Relaxed surfaces of InP (F-43m)

Miller indices refer to the conventional cell with roughly a = 5.9 Å. A slab's termination, or an adsorbate's site, needn't be the most stable one. Unless it was free, the lattice is the bulk crystal's, which may come from another functional.

A (110) slab (4 In and 4 P atoms), relaxed in r2SCAN+rVV10:
8
Lattice="4.162 0 0 0 5.8859 0 0 0 20.5829" pbc="T T F"
P 2.081 1.484 6.924
In 0 0.262 7.634
In 2.081 2.804 9.111
P 0 4.278 9.317
P 2.081 1.335 11.266
In 0 5.747 11.472
In 2.081 3.205 12.949
P 0 4.427 13.659

A (110) slab with O added as an adsorbate (8 In, 1 O and 8 P atoms), relaxed in r2SCAN+rVV10 with the first 8 atoms held:
17
Lattice="4.162 5.8859 0 -4.162 5.8859 0 0 0 20.5829" pbc="T T F"
P -2.081 7.37 5.674
P 2.081 7.37 5.674
In 0 0.262 6.384
In 0 6.148 6.384
In -2.081 8.69 7.861
In 2.081 8.69 7.861
P 0 4.278 8.067
P 0 10.164 8.067
P -2.077 7.248 10.037
P 2.081 7.245 10.035
In 0.001 5.743 10.241
In 0.002 11.636 10.165
In -1.971 3.139 11.82
In 1.975 3.142 11.825
P 0.004 10.242 12.355
P 0 4.512 12.493
O 0.011 11.256 13.473

A (110) slab with O added as an adsorbate (8 In, 1 O and 8 P atoms), relaxed in r2SCAN+rVV10 with the first 8 atoms held:
17
Lattice="4.162 5.8859 0 -4.162 5.8859 0 0 0 20.5829" pbc="T T F"
P -2.081 7.37 5.674
P 2.081 7.37 5.674
In 0 0.262 6.384
In 0 6.148 6.384
In -2.081 8.69 7.861
In 2.081 8.69 7.861
P 0 4.278 8.067
P 0 10.164 8.067
P -2.079 7.194 9.964
P 2.074 7.29 10.065
In -0.001 5.77 10.167
In -0.005 11.667 10.168
O -2.049 7.876 11.396
In -2.092 3.28 11.76
In 2.079 3.865 12.215
P -0.192 4.775 12.522
P 0.183 10.675 12.526

A (110) slab with O added as an adsorbate (8 In, 1 O and 8 P atoms), relaxed in r2SCAN+rVV10 with the first 8 atoms held:
17
Lattice="4.162 5.8859 0 -4.162 5.8859 0 0 0 20.5829" pbc="T T F"
P -2.081 7.37 5.674
P 2.081 7.37 5.674
In 0 0.262 6.384
In 0 6.148 6.384
In -2.081 8.69 7.861
In 2.081 8.69 7.861
P 0 4.278 8.067
P 0 10.164 8.067
P -2.075 7.117 9.945
P 1.966 7.28 10.043
In 4.047 5.818 10.192
In 0.012 5.59 10.31
In -2.242 3.339 11.674
In -1.724 8.807 11.69
P -0.129 10.481 12.436
P -0.198 4.419 12.671
O 0.75 3.148 12.867

A (110) slab with S added as an adsorbate (8 In, 8 P and 1 S atoms), relaxed in r2SCAN+rVV10 with the first 8 atoms held:
17
Lattice="4.162 5.8859 0 -4.162 5.8859 0 0 0 20.5829" pbc="T T F"
P -2.081 7.37 5.674
P 2.081 7.37 5.674
In 0 0.262 6.384
In 0 6.148 6.384
In -2.081 8.69 7.861
In 2.081 8.69 7.861
P 0 4.278 8.067
P 0 10.164 8.067
P -2.1 7.248 10.04
P 2.101 7.247 10.04
In 0 5.789 10.146
In 0.001 11.602 10.257
In -1.931 8.948 11.905
In 1.922 8.943 11.907
P -0.003 4.367 12.256
P -0.002 10.412 12.53
S 0.002 6.08 13.384

A (110) slab with S added as an adsorbate (8 In, 8 P and 1 S atoms), relaxed in r2SCAN+rVV10 with the first 8 atoms held:
17
Lattice="4.162 5.8859 0 -4.162 5.8859 0 0 0 20.5829" pbc="T T F"
P -2.081 7.37 5.674
P 2.081 7.37 5.674
In 0 0.262 6.384
In 0 6.148 6.384
In -2.081 8.69 7.861
In 2.081 8.69 7.861
P 0 4.278 8.067
P 0 10.164 8.067
P 2.071 7.141 9.96
P -2.046 7.307 10.047
In -0.062 5.673 10.224
In 0.074 11.666 10.237
In 2.314 3.345 11.677
In 1.94 8.757 11.847
P 0.225 10.409 12.464
P 0.434 4.752 12.575
S -0.249 2.818 13.285

A (110) slab with S added as an adsorbate (8 In, 8 P and 1 S atoms), relaxed in r2SCAN+rVV10 with the first 8 atoms held:
17
Lattice="4.162 5.8859 0 -4.162 5.8859 0 0 0 20.5829" pbc="T T F"
P -2.081 7.37 5.674
P 2.081 7.37 5.674
In 0 0.262 6.384
In 0 6.148 6.384
In -2.081 8.69 7.861
In 2.081 8.69 7.861
P 0 4.278 8.067
P 0 10.164 8.067
P 2.088 7.109 9.965
P -2.086 7.403 10.064
In -4.026 5.768 10.186
In -0.129 5.784 10.163
In -2.075 3.047 11.62
P -0.291 4.632 12.485
In -2.022 8.582 12.509
P 0.344 10.54 12.537
S -2.032 5.714 13.284
